Relaxed structures from a DFT study of Tc on Al's site in AlN (P63mc)

They can include metastable forms and reference structures, such as a clean host or a free molecule. Learned potentials proposed many of the starting structures, and made any amorphous part.

A periodic cell (Al149N150Tc, charge +2, net moment 2 μB), relaxed in r2SCAN:
300
Lattice="15.5355 0 0 -7.7677 13.4541 0 0 0 14.9367" pbc="T T T"
N 0.001 1.793 1.899
N 3.109 1.792 1.896
N 6.213 1.793 1.898
N 9.317 1.792 1.896
N 12.425 1.793 1.899
N -1.555 4.485 1.899
N 1.554 4.483 1.899
N 4.66 4.477 1.896
N 7.766 4.477 1.896
N 10.872 4.483 1.899
N 6.213 7.129 1.886
N -3.108 7.178 1.899
N -0.002 7.178 1.899
N 3.106 7.176 1.9
N 9.32 7.176 1.9
N -4.655 9.871 1.896
N -1.555 9.87 1.896
N 1.546 9.871 1.896
N 4.619 9.89 1.885
N 7.807 9.89 1.886
N -6.208 12.561 1.896
N -3.107 12.558 1.898
N -0.002 12.558 1.898
N 3.098 12.561 1.896
N 6.213 12.558 1.9
Tc 6.213 8.97 2.383
Al 1.558 0.909 2.49
Al 4.662 0.896 2.489
Al 7.764 0.896 2.489
Al 10.868 0.91 2.49
Al 13.981 0.918 2.491
Al -0.003 3.589 2.489
Al 3.098 3.577 2.49
Al 6.213 3.575 2.493
Al 9.328 3.577 2.49
Al 12.429 3.589 2.489
Al 4.597 6.227 2.513
Al 7.829 6.227 2.513
Al -1.555 6.276 2.489
Al 1.534 6.268 2.491
Al 10.891 6.268 2.491
Al 3.03 8.942 2.513
Al 9.396 8.942 2.513
Al -3.095 8.969 2.49
Al -0.015 8.969 2.49
Al -4.651 11.667 2.493
Al -1.555 11.663 2.489
Al 1.541 11.667 2.493
Al 4.646 11.74 2.513
Al 7.78 11.74 2.513
N 6.213 8.97 4.34
N 1.552 0.897 4.388
N 4.659 0.897 4.388
N 7.767 0.897 4.388
N 10.874 0.897 4.388
N 13.981 0.895 4.388
N -0.001 3.588 4.388
N 3.106 3.588 4.388
N 6.213 3.59 4.39
N 9.32 3.588 4.388
N 12.427 3.588 4.387
N -1.555 6.279 4.387
N 1.554 6.28 4.388
N 4.657 6.278 4.39
N 7.768 6.278 4.39
N 10.871 6.28 4.388
N -3.109 8.969 4.388
N -0.001 8.969 4.388
N 3.104 8.968 4.39
N 9.321 8.968 4.39
N -4.664 11.66 4.39
N -1.555 11.66 4.388
N 1.554 11.66 4.39
N 4.66 11.662 4.39
N 7.766 11.662 4.39
Al 0 1.798 4.983
Al 3.107 1.793 4.983
Al 6.213 1.79 4.982
Al 9.318 1.793 4.983
Al 12.426 1.798 4.983
Al -1.555 4.485 4.981
Al 1.549 4.482 4.983
Al 4.656 4.469 4.991
Al 7.769 4.469 4.991
Al 10.876 4.482 4.983
Al 6.213 7.125 5
Al -3.105 7.175 4.983
Al -0.005 7.175 4.983
Al 3.095 7.17 4.998
Al 9.33 7.17 4.998
Al -4.647 9.872 4.991
Al -1.555 9.868 4.983
Al 1.537 9.872 4.991
Al 4.616 9.892 5
Al 7.81 9.892 5
Al -6.203 12.568 4.991
Al -3.105 12.559 4.982
Al -0.005 12.559 4.982
Al 3.093 12.568 4.991
Al 6.213 12.57 4.998
N -0.002 1.793 6.879
N 3.105 1.794 6.879
N 6.213 1.795 6.879
N 9.32 1.794 6.879
N 12.427 1.793 6.879
N -1.555 4.485 6.878
N 1.553 4.486 6.879
N 4.66 4.488 6.883
N 7.765 4.488 6.883
N 10.873 4.486 6.879
N -3.109 7.176 6.879
N 0 7.176 6.879
N 3.108 7.177 6.886
N 6.213 7.185 6.876
N 9.318 7.177 6.886
N -4.666 9.866 6.883
N -1.555 9.866 6.879
N 1.556 9.866 6.883
N 4.667 9.862 6.876
N 7.759 9.862 6.876
N -6.218 12.555 6.883
N -3.109 12.557 6.879
N -0.001 12.557 6.879
N 3.108 12.555 6.883
N 6.213 12.555 6.886
Al 1.552 0.9 7.473
Al 4.66 0.897 7.471
Al 7.766 0.897 7.471
Al 10.874 0.9 7.473
Al 13.981 0.903 7.474
Al -0.002 3.589 7.47
Al 3.103 3.586 7.473
Al 6.213 3.584 7.475
Al 9.323 3.587 7.473
Al 12.428 3.589 7.47
Al -1.555 6.278 7.47
Al 1.547 6.276 7.474
Al 4.655 6.276 7.482
Al 7.77 6.276 7.482
Al 10.879 6.276 7.474
Al -3.106 8.968 7.473
Al -0.004 8.968 7.473
Al 3.101 8.967 7.482
Al 6.213 8.97 7.494
Al 9.324 8.968 7.482
Al -4.659 11.662 7.475
Al -1.555 11.661 7.471
Al 1.549 11.662 7.475
Al 4.659 11.665 7.482
Al 7.767 11.665 7.482
N 1.552 0.897 9.37
N 4.659 0.897 9.369
N 7.766 0.897 9.369
N 10.874 0.897 9.37
N 13.981 0.897 9.371
N -0.001 3.588 9.369
N 3.106 3.589 9.37
N 6.213 3.588 9.371
N 9.32 3.589 9.37
N 12.427 3.588 9.369
N -1.555 6.279 9.369
N 1.553 6.279 9.371
N 4.663 6.281 9.379
N 7.763 6.281 9.378
N 10.873 6.279 9.371
N -3.109 8.969 9.37
N -0.001 8.969 9.37
N 3.109 8.971 9.379
N 6.213 8.97 9.388
N 9.316 8.971 9.379
N -4.662 11.66 9.371
N -1.555 11.66 9.369
N 1.552 11.66 9.371
N 4.66 11.656 9.379
N 7.766 11.656 9.379
Al -0.001 1.796 9.959
Al 3.107 1.793 9.958
Al 6.213 1.792 9.958
Al 9.319 1.794 9.958
Al 12.426 1.796 9.959
Al -1.555 4.485 9.958
Al 1.551 4.483 9.959
Al 4.659 4.479 9.959
Al 7.767 4.479 9.959
Al 10.875 4.483 9.959
Al -3.106 7.175 9.959
Al -0.003 7.175 9.959
Al 3.102 7.173 9.96
Al 6.213 7.173 9.973
Al 9.324 7.173 9.96
Al -4.657 9.869 9.959
Al -1.555 9.868 9.958
Al 1.547 9.869 9.959
Al 4.657 9.868 9.973
Al 7.769 9.868 9.973
Al -6.211 12.561 9.959
Al -3.106 12.559 9.958
Al -0.004 12.559 9.958
Al 3.101 12.561 9.959
Al 6.213 12.562 9.96
N -0.001 1.795 11.859
N 3.107 1.794 11.858
N 6.213 1.793 11.858
N 9.319 1.794 11.858
N 12.427 1.795 11.859
N -1.555 4.485 11.858
N 1.552 4.484 11.859
N 4.659 4.482 11.86
N 7.767 4.482 11.86
N 10.874 4.484 11.859
N -3.108 7.176 11.859
N -0.002 7.176 11.859
N 3.103 7.174 11.862
N 6.213 7.176 11.886
N 9.323 7.174 11.862
N -4.66 9.868 11.86
N -1.555 9.868 11.858
N 1.55 9.868 11.86
N 4.66 9.866 11.886
N 7.766 9.866 11.886
N -6.213 12.559 11.86
N -3.108 12.558 11.858
N -0.002 12.558 11.858
N 3.104 12.559 11.86
N 6.213 12.56 11.862
Al 1.554 0.902 12.444
Al 4.66 0.897 12.444
Al 7.766 0.897 12.444
Al 10.872 0.902 12.443
Al 13.981 0.906 12.445
Al -0.003 3.589 12.445
Al 3.102 3.584 12.444
Al 6.213 3.583 12.444
Al 9.323 3.584 12.443
Al 12.429 3.589 12.445
Al -1.555 6.277 12.445
Al 1.545 6.274 12.445
Al 4.647 6.268 12.437
Al 7.778 6.268 12.437
Al 10.881 6.275 12.445
Al -3.104 8.968 12.444
Al -0.006 8.968 12.444
Al 3.09 8.965 12.437
Al 6.213 8.97 12.441
Al 9.335 8.965 12.437
Al -4.657 11.663 12.444
Al -1.555 11.661 12.444
Al 1.547 11.663 12.443
Al 4.656 11.676 12.437
Al 7.77 11.676 12.437
N 1.552 0.9 14.346
N 4.659 0.897 14.346
N 7.766 0.897 14.346
N 10.874 0.9 14.346
N 13.981 0.9 14.348
N -0.002 3.588 14.347
N 3.103 3.587 14.346
N 6.213 3.588 14.347
N 9.322 3.587 14.346
N 12.428 3.588 14.347
N -1.555 6.278 14.347
N 1.55 6.277 14.348
N 4.651 6.273 14.348
N 7.775 6.273 14.348
N 10.876 6.277 14.348
N -3.106 8.968 14.346
N -0.004 8.968 14.346
N 3.096 8.965 14.348
N 9.33 8.965 14.348
N -4.662 11.661 14.347
N -1.555 11.66 14.346
N 1.552 11.661 14.347
N 4.658 11.671 14.348
N 7.767 11.671 14.348
N 6.213 8.97 14.406
Al 0 1.799 14.932
Al 3.108 1.793 14.931
Al 6.213 1.79 14.933
Al 9.318 1.793 14.931
Al 12.425 1.799 14.932
Al -1.555 4.485 14.934
Al 1.549 4.481 14.932
Al 4.655 4.469 14.928
Al 7.77 4.469 14.928
Al 10.877 4.481 14.932
Al 6.213 7.139 14.852
Al -3.104 7.175 14.932
Al -0.006 7.175 14.932
Al 3.093 7.169 14.928
Al 9.332 7.169 14.928
Al -4.646 9.871 14.928
Al -1.555 9.869 14.931
Al 1.536 9.871 14.928
Al 4.627 9.885 14.852
Al 7.799 9.885 14.852
Al -6.204 12.569 14.928
Al -3.105 12.56 14.933
Al -0.005 12.56 14.933
Al 3.094 12.569 14.928
Al 6.213 12.572 14.928

A periodic cell (Al149N150Tc, charge +1, net moment 1 μB), relaxed in r2SCAN:
300
Lattice="15.5355 0 0 -7.7677 13.4541 0 0 0 14.9367" pbc="T T T"
Al 6.213 1.792 -0.001
Al -1.553 4.484 -0.001
Al -3.106 12.558 -0.001
Al -0.005 12.56 -0.001
N 0.002 1.793 1.9
N 3.108 1.793 1.898
N 6.213 1.793 1.899
N 9.317 1.794 1.898
N 12.428 1.792 1.901
N -1.553 4.484 1.9
N 1.555 4.483 1.9
N 4.657 4.472 1.896
N 7.774 4.471 1.898
N 10.876 4.482 1.9
N 6.232 7.07 1.872
N -3.104 7.176 1.9
N 0.001 7.177 1.901
N 3.112 7.177 1.901
N 9.325 7.173 1.903
N -4.646 9.868 1.898
N -1.556 9.869 1.898
N 1.532 9.872 1.898
N 4.546 9.933 1.879
N 7.867 9.904 1.872
N -6.205 12.566 1.896
N -3.107 12.558 1.899
N -0.005 12.559 1.899
N 3.091 12.573 1.898
N 6.215 12.552 1.901
Tc 6.162 8.997 2.258
Al 1.558 0.905 2.492
Al 4.661 0.896 2.49
Al 7.765 0.898 2.49
Al 10.867 0.912 2.493
Al 13.984 0.908 2.491
Al -0.001 3.588 2.49
Al 3.102 3.579 2.492
Al 6.215 3.58 2.492
Al 9.328 3.58 2.493
Al 12.431 3.588 2.491
Al 4.631 6.239 2.51
Al 7.812 6.236 2.518
Al -1.553 6.276 2.491
Al 1.545 6.271 2.491
Al 10.887 6.271 2.492
Al 3.028 8.949 2.518
Al -3.097 8.968 2.493
Al -0.017 8.968 2.493
Al 9.379 8.952 2.517
Al -4.654 11.663 2.492
Al -1.556 11.662 2.49
Al 1.541 11.667 2.493
Al 4.639 11.739 2.518
Al 7.787 11.705 2.51
N 6.208 8.972 4.345
N 1.553 0.897 4.391
N 4.66 0.897 4.39
N 7.767 0.898 4.39
N 10.873 0.898 4.392
N 13.981 0.896 4.39
N 0 3.587 4.389
N 3.107 3.587 4.391
N 6.214 3.589 4.391
N 9.321 3.588 4.392
N 12.429 3.587 4.39
N -1.553 6.278 4.39
N 1.554 6.279 4.39
N 4.656 6.275 4.391
N 7.772 6.276 4.399
N 10.875 6.278 4.391
N -3.108 8.969 4.392
N -0.002 8.97 4.392
N 3.098 8.969 4.396
N 9.325 8.966 4.399
N -4.662 11.659 4.391
N -1.555 11.66 4.39
N 1.552 11.661 4.392
N 4.656 11.668 4.396
N 7.768 11.666 4.391
Al 0 1.795 4.982
Al 3.108 1.793 4.982
Al 6.213 1.792 4.981
Al 9.319 1.795 4.984
Al 12.428 1.796 4.982
Al -1.553 4.484 4.981
Al 1.552 4.483 4.982
Al 4.66 4.477 4.988
Al 7.768 4.478 4.99
Al 10.876 4.483 4.983
Al -3.105 7.175 4.983
Al -0.002 7.175 4.982
Al 3.102 7.172 4.992
Al 6.21 7.169 4.968
Al 9.327 7.172 4.995
Al -4.655 9.869 4.99
Al -1.556 9.868 4.984
Al 1.542 9.871 4.992
Al 4.65 9.872 4.977
Al 7.771 9.873 4.968
Al -6.208 12.561 4.988
Al -3.107 12.558 4.981
Al -0.004 12.559 4.982
Al 3.097 12.564 4.992
Al 6.214 12.563 4.992
N -0.001 1.793 6.88
N 3.106 1.794 6.881
N 6.213 1.794 6.88
N 9.32 1.794 6.882
N 12.428 1.793 6.88
N -1.554 4.484 6.879
N 1.553 4.485 6.88
N 4.661 4.487 6.883
N 7.766 4.486 6.885
N 10.875 4.485 6.881
N -3.107 7.175 6.881
N 0 7.176 6.88
N 3.107 7.176 6.886
N 6.213 7.182 6.87
N 9.321 7.175 6.888
N -4.662 9.867 6.885
N -1.554 9.867 6.882
N 1.554 9.867 6.886
N 4.664 9.864 6.872
N 7.761 9.863 6.87
N -6.216 12.556 6.883
N -3.108 12.557 6.88
N -0.001 12.558 6.88
N 3.106 12.556 6.886
N 6.213 12.556 6.886
Al 1.553 0.898 7.471
Al 4.66 0.897 7.47
Al 7.766 0.897 7.471
Al 10.874 0.899 7.473
Al 13.982 0.9 7.472
Al -0.001 3.588 7.47
Al 3.105 3.587 7.471
Al 6.213 3.586 7.473
Al 9.322 3.588 7.472
Al 12.429 3.588 7.47
Al -1.554 6.278 7.47
Al 1.551 6.277 7.472
Al 4.662 6.28 7.473
Al 7.765 6.28 7.472
Al 10.877 6.277 7.473
Al -3.107 8.968 7.472
Al -0.003 8.968 7.473
Al 3.107 8.97 7.474
Al 6.214 8.969 7.477
Al 9.319 8.97 7.472
Al -4.66 11.661 7.473
Al -1.555 11.661 7.471
Al 1.55 11.662 7.474
Al 4.66 11.66 7.474
Al 7.767 11.658 7.473
N 1.552 0.897 9.37
N 4.66 0.897 9.369
N 7.767 0.897 9.37
N 10.875 0.898 9.371
N 13.981 0.897 9.37
N 0 3.588 9.369
N 3.106 3.588 9.37
N 6.213 3.587 9.37
N 9.321 3.588 9.37
N 12.428 3.588 9.369
N -1.554 6.278 9.369
N 1.553 6.279 9.37
N 4.664 6.281 9.375
N 7.763 6.281 9.374
N 10.875 6.278 9.37
N -3.108 8.969 9.37
N -0.001 8.969 9.371
N 3.11 8.972 9.376
N 6.213 8.97 9.379
N 9.317 8.972 9.374
N -4.661 11.661 9.37
N -1.555 11.661 9.37
N 1.551 11.661 9.372
N 4.66 11.656 9.376
N 7.767 11.656 9.375
Al 0 1.795 9.958
Al 3.107 1.794 9.957
Al 6.213 1.793 9.959
Al 9.32 1.794 9.958
Al 12.428 1.795 9.959
Al -1.554 4.485 9.958
Al 1.552 4.484 9.958
Al 4.66 4.482 9.957
Al 7.767 4.482 9.956
Al 10.876 4.484 9.959
Al -3.106 7.175 9.959
Al -0.002 7.175 9.959
Al 3.104 7.174 9.956
Al 6.214 7.177 9.969
Al 9.323 7.174 9.955
Al -4.659 9.868 9.956
Al -1.555 9.867 9.958
Al 1.55 9.868 9.957
Al 4.661 9.866 9.97
Al 7.766 9.866 9.969
Al -6.213 12.558 9.957
Al -3.107 12.558 9.959
Al -0.003 12.559 9.959
Al 3.103 12.559 9.957
Al 6.214 12.56 9.956
N 0 1.794 11.859
N 3.107 1.794 11.857
N 6.213 1.794 11.858
N 9.319 1.794 11.857
N 12.428 1.794 11.859
N -1.554 4.485 11.858
N 1.553 4.484 11.859
N 4.66 4.483 11.857
N 7.767 4.482 11.856
N 10.875 4.484 11.859
N -3.107 7.175 11.859
N -0.001 7.175 11.859
N 3.104 7.174 11.857
N 6.214 7.181 11.883
N 9.324 7.174 11.855
N -4.659 9.867 11.856
N -1.555 9.867 11.857
N 1.55 9.868 11.858
N 4.663 9.864 11.886
N 7.763 9.863 11.883
N -6.213 12.558 11.857
N -3.108 12.558 11.858
N -0.002 12.558 11.859
N 3.104 12.559 11.858
N 6.213 12.56 11.857
Al 1.554 0.9 12.444
Al 4.66 0.897 12.446
Al 7.766 0.897 12.446
Al 10.873 0.901 12.444
Al 13.982 0.902 12.446
Al -0.001 3.588 12.446
Al 3.105 3.585 12.444
Al 6.214 3.585 12.445
Al 9.323 3.586 12.444
Al 12.429 3.588 12.447
Al -1.554 6.277 12.447
Al 1.548 6.276 12.446
Al 4.651 6.271 12.439
Al 7.778 6.271 12.438
Al 10.879 6.276 12.446
Al -3.105 8.969 12.444
Al -0.005 8.969 12.444
Al 3.093 8.964 12.438
Al 9.333 8.964 12.438
Al -4.659 11.661 12.445
Al -1.555 11.661 12.446
Al 1.549 11.662 12.445
Al 4.658 11.675 12.438
Al 7.769 11.672 12.439
Al 6.214 8.969 12.465
N 1.554 0.9 14.345
N 4.66 0.897 14.347
N 7.767 0.898 14.347
N 10.873 0.902 14.345
N 13.981 0.899 14.349
N -0.001 3.588 14.347
N 3.104 3.586 14.345
N 6.214 3.588 14.347
N 9.324 3.586 14.345
N 12.429 3.588 14.348
N -1.553 6.277 14.348
N 1.551 6.278 14.349
N 4.649 6.271 14.341
N 7.78 6.27 14.338
N 10.878 6.277 14.348
N -3.105 8.967 14.345
N -0.005 8.968 14.345
N 3.091 8.965 14.342
N 9.335 8.962 14.338
N -4.661 11.659 14.347
N -1.555 11.66 14.347
N 1.552 11.661 14.348
N 4.656 11.676 14.342
N 7.768 11.673 14.341
N 6.211 8.971 14.442
Al 0.001 1.796 14.934
Al 3.108 1.793 14.934
Al 9.319 1.795 14.934
Al 12.427 1.797 14.935
Al 1.552 4.482 14.934
Al 4.656 4.473 14.932
Al 7.773 4.474 14.933
Al 10.877 4.482 14.935
Al 6.216 7.124 14.893
Al -3.104 7.174 14.935
Al -0.003 7.175 14.935
Al 3.1 7.171 14.932
Al 9.33 7.17 14.934
Al -4.649 9.867 14.933
Al -1.556 9.867 14.934
Al 1.536 9.869 14.932
Al 4.614 9.893 14.872
Al 7.813 9.89 14.894
Al -6.207 12.567 14.932
Al 3.095 12.57 14.932
Al 6.215 12.565 14.932

A periodic cell (Al149N150Tc), relaxed in r2SCAN:
300
Lattice="15.5355 0 0 -7.7677 13.4541 0 0 0 14.9367" pbc="T T T"
Al 0.003 1.797 0.002
Al 3.106 1.796 0.002
Al 6.209 1.796 0.002
Al 9.292 1.837 0.026
Al 12.455 1.837 0.026
Al -1.548 4.494 0.005
Al 1.554 4.484 0.002
Al 4.658 4.484 0.002
Al 7.76 4.494 0.005
Al 10.873 4.49 0.001
Al -3.109 7.176 0.001
Al -0.006 7.165 0.005
Al 3.106 7.171 0.002
Al 6.218 7.165 0.005
Al 9.32 7.176 0.001
Al 1.529 9.821 0.026
Al 4.682 9.821 0.026
Al -4.662 9.866 0.001
Al -1.559 9.864 0.001
Al 7.771 9.864 0.001
Al -6.204 12.558 0.005
Al -3.12 12.558 0.005
Al -0.052 12.56 0.026
Al 6.263 12.56 0.026
N 0 1.795 1.902
N 3.106 1.795 1.902
N 6.211 1.795 1.902
N 9.311 1.803 1.911
N 12.436 1.803 1.911
N -1.553 4.487 1.905
N 1.553 4.485 1.902
N 4.659 4.485 1.902
N 7.765 4.487 1.905
N 10.873 4.486 1.903
N -3.108 7.176 1.902
N -0.002 7.173 1.905
N 3.106 7.174 1.902
N 6.214 7.173 1.905
N 9.32 7.176 1.902
N -4.662 9.867 1.902
N -1.556 9.866 1.903
N 1.549 9.855 1.911
N 4.662 9.855 1.911
N 7.767 9.866 1.902
N -6.213 12.558 1.905
N -3.111 12.558 1.905
N -0.013 12.56 1.911
N 3.106 12.557 1.864
N 6.225 12.56 1.911
Al 1.553 0.897 2.492
Al 4.658 0.897 2.492
Al 7.765 0.898 2.499
Al 10.873 0.881 2.458
Al 13.982 0.898 2.499
Al -0.001 3.589 2.492
Al 3.106 3.588 2.492
Al 6.212 3.589 2.492
Al 9.32 3.593 2.499
Al 12.427 3.593 2.499
Al -1.556 6.279 2.494
Al 1.552 6.278 2.492
Al 4.659 6.278 2.492
Al 7.767 6.279 2.494
Al 10.873 6.28 2.491
Al -3.109 8.969 2.491
Al -0.005 8.967 2.499
Al 3.106 8.967 2.499
Al 6.217 8.967 2.498
Al 9.321 8.969 2.491
Al -4.662 11.66 2.494
Al -1.559 11.658 2.499
Al 1.566 11.668 2.458
Al 4.646 11.668 2.458
Al 7.77 11.658 2.499
N 1.553 0.897 4.392
N 4.659 0.897 4.392
N 7.765 0.898 4.397
N 10.873 0.896 4.376
N 13.982 0.898 4.397
N -0.001 3.588 4.392
N 3.106 3.588 4.391
N 6.212 3.588 4.392
N 9.32 3.59 4.396
N 12.427 3.59 4.396
N -1.555 6.279 4.393
N 1.552 6.278 4.392
N 4.659 6.278 4.392
N 7.767 6.279 4.393
N 10.873 6.28 4.391
N -3.109 8.969 4.391
N -0.003 8.969 4.396
N 3.106 8.968 4.397
N 6.215 8.969 4.396
N 9.321 8.969 4.391
N -4.662 11.66 4.393
N -1.557 11.659 4.396
N 1.554 11.661 4.376
N 4.658 11.661 4.376
N 7.768 11.659 4.396
Al -0.001 1.794 4.981
Al 3.106 1.794 4.981
Al 6.212 1.794 4.981
Al 9.325 1.791 4.976
Al 12.422 1.791 4.976
Al -1.554 4.485 4.982
Al 1.553 4.485 4.981
Al 4.659 4.485 4.981
Al 7.766 4.485 4.982
Al 10.873 4.487 4.982
Al -3.109 7.176 4.981
Al -0.001 7.175 4.982
Al 3.106 7.175 4.981
Al 6.212 7.175 4.982
Al 9.32 7.176 4.981
Al -4.662 9.866 4.981
Al -1.557 9.866 4.982
Al 1.552 9.872 4.976
Al 4.66 9.872 4.976
Al 7.768 9.866 4.982
Al -6.215 12.558 4.982
Al -3.109 12.558 4.982
Al 0.003 12.554 4.976
Al 3.106 12.557 4.968
Al 6.208 12.554 4.976
N 0 1.795 6.879
N 3.106 1.794 6.881
N 6.212 1.795 6.879
N 9.323 1.793 6.88
N 12.424 1.793 6.88
N -1.554 4.485 6.881
N 1.553 4.485 6.881
N 4.659 4.485 6.881
N 7.765 4.485 6.881
N 10.873 4.487 6.88
N -3.109 7.176 6.881
N -0.001 7.175 6.881
N 3.106 7.174 6.879
N 6.212 7.175 6.881
N 9.32 7.176 6.881
N -4.662 9.866 6.881
N -1.557 9.866 6.88
N 1.552 9.87 6.88
N 4.66 9.87 6.88
N 7.768 9.866 6.88
N -6.215 12.558 6.881
N -3.109 12.558 6.881
N 0.002 12.555 6.88
N 3.106 12.557 6.877
N 6.21 12.555 6.88
Al 1.552 0.898 7.469
Al 4.659 0.898 7.469
Al 7.766 0.897 7.462
Al 10.873 0.892 7.473
Al 13.981 0.897 7.462
Al -0.001 3.588 7.469
Al 3.106 3.588 7.47
Al 6.212 3.588 7.469
Al 9.32 3.589 7.465
Al 12.427 3.589 7.465
Al -1.555 6.279 7.469
Al 1.553 6.278 7.469
Al 4.659 6.278 7.469
Al 7.767 6.279 7.469
Al 10.873 6.279 7.47
Al -3.109 8.969 7.47
Al -0.002 8.97 7.465
Al 3.106 8.969 7.462
Al 6.214 8.97 7.465
Al 9.32 8.969 7.47
Al -4.662 11.66 7.469
Al -1.555 11.66 7.465
Al 1.556 11.663 7.473
Al 4.655 11.663 7.473
Al 7.767 11.66 7.465
N 1.553 0.898 9.369
N 4.659 0.898 9.369
N 7.763 0.899 9.361
N 10.873 0.89 9.385
N 13.984 0.899 9.361
N -0.001 3.588 9.369
N 3.106 3.588 9.37
N 6.212 3.588 9.369
N 9.32 3.59 9.364
N 12.427 3.59 9.364
N -1.556 6.279 9.368
N 1.552 6.278 9.369
N 4.659 6.278 9.369
N 7.767 6.279 9.368
N 10.873 6.279 9.37
N -3.109 8.969 9.37
N -0.004 8.969 9.364
N 3.106 8.966 9.361
N 6.215 8.969 9.364
N 9.32 8.969 9.37
N -4.662 11.66 9.368
N -1.557 11.659 9.364
N 1.558 11.664 9.385
N 4.653 11.664 9.385
N 7.768 11.659 9.364
Al 9.312 1.798 9.95
Al 12.435 1.798 9.95
Al 1.552 9.858 9.95
Al 4.659 9.858 9.95
Al -0.009 12.562 9.95
Al 6.22 12.562 9.95
Al 0 1.795 9.958
Al 3.106 1.794 9.959
Al 6.212 1.795 9.958
Al -1.554 4.486 9.956
Al 1.552 4.485 9.959
Al 4.659 4.485 9.959
Al 7.766 4.486 9.956
Al 10.873 4.485 9.957
Al -3.108 7.176 9.959
Al -0.002 7.175 9.956
Al 3.106 7.174 9.958
Al 6.213 7.175 9.956
Al 9.32 7.176 9.959
Al -4.662 9.867 9.959
Al -1.555 9.866 9.957
Al 7.767 9.866 9.957
Al -6.214 12.557 9.956
Al -3.11 12.557 9.956
Al 3.106 12.557 9.99
N 9.306 1.803 11.843
N 12.441 1.803 11.843
N 1.551 9.85 11.843
N 4.661 9.85 11.843
N -0.016 12.565 11.843
N 6.228 12.565 11.843
N 0 1.795 11.86
N 3.106 1.795 11.859
N 6.211 1.795 11.86
N -1.552 4.487 11.855
N 1.553 4.485 11.859
N 4.659 4.485 11.859
N 7.763 4.487 11.855
N 10.873 4.484 11.858
N -3.108 7.176 11.859
N -0.002 7.172 11.855
N 3.106 7.174 11.86
N 6.213 7.172 11.855
N 9.32 7.176 11.859
N -4.662 9.867 11.859
N -1.554 9.867 11.858
N 7.766 9.867 11.858
N -6.212 12.559 11.855
N -3.112 12.559 11.855
N 3.106 12.557 11.949
Al 1.553 0.897 12.447
Al 4.658 0.897 12.447
Al 7.766 0.897 12.447
Al 10.873 0.949 12.43
Al 13.981 0.897 12.447
Al -0.001 3.589 12.447
Al 3.106 3.588 12.448
Al 6.212 3.589 12.447
Al 9.315 3.594 12.447
Al 12.432 3.594 12.447
Al -1.555 6.279 12.447
Al 1.552 6.278 12.447
Al 4.66 6.278 12.447
Al 7.766 6.279 12.447
Al 10.873 6.279 12.448
Al -3.109 8.969 12.448
Al -0.004 8.962 12.447
Al 3.106 8.969 12.447
Al 6.216 8.962 12.447
Al 9.32 8.969 12.448
Al 1.507 11.635 12.43
Al 4.704 11.635 12.43
Al -4.662 11.661 12.447
Al -1.563 11.662 12.447
Al 7.774 11.662 12.447
N 1.554 0.898 14.349
N 4.658 0.898 14.349
N 10.874 1.078 14.309
N 0 3.589 14.349
N 3.106 3.588 14.348
N 6.212 3.589 14.349
N 9.308 3.612 14.346
N 12.439 3.612 14.346
N -1.556 6.28 14.347
N 1.552 6.277 14.349
N 4.66 6.277 14.349
N 7.768 6.28 14.347
N 10.873 6.282 14.348
N -0.017 8.947 14.346
N 6.228 8.947 14.346
N -3.111 8.968 14.348
N 9.323 8.968 14.348
N 1.396 11.57 14.309
N 4.815 11.57 14.309
N -4.662 11.659 14.347
N -1.582 11.658 14.346
N 7.793 11.658 14.346
N 7.768 0.896 14.351
N 13.979 0.896 14.351
N 3.106 8.972 14.351
Tc 3.106 12.557 14.589
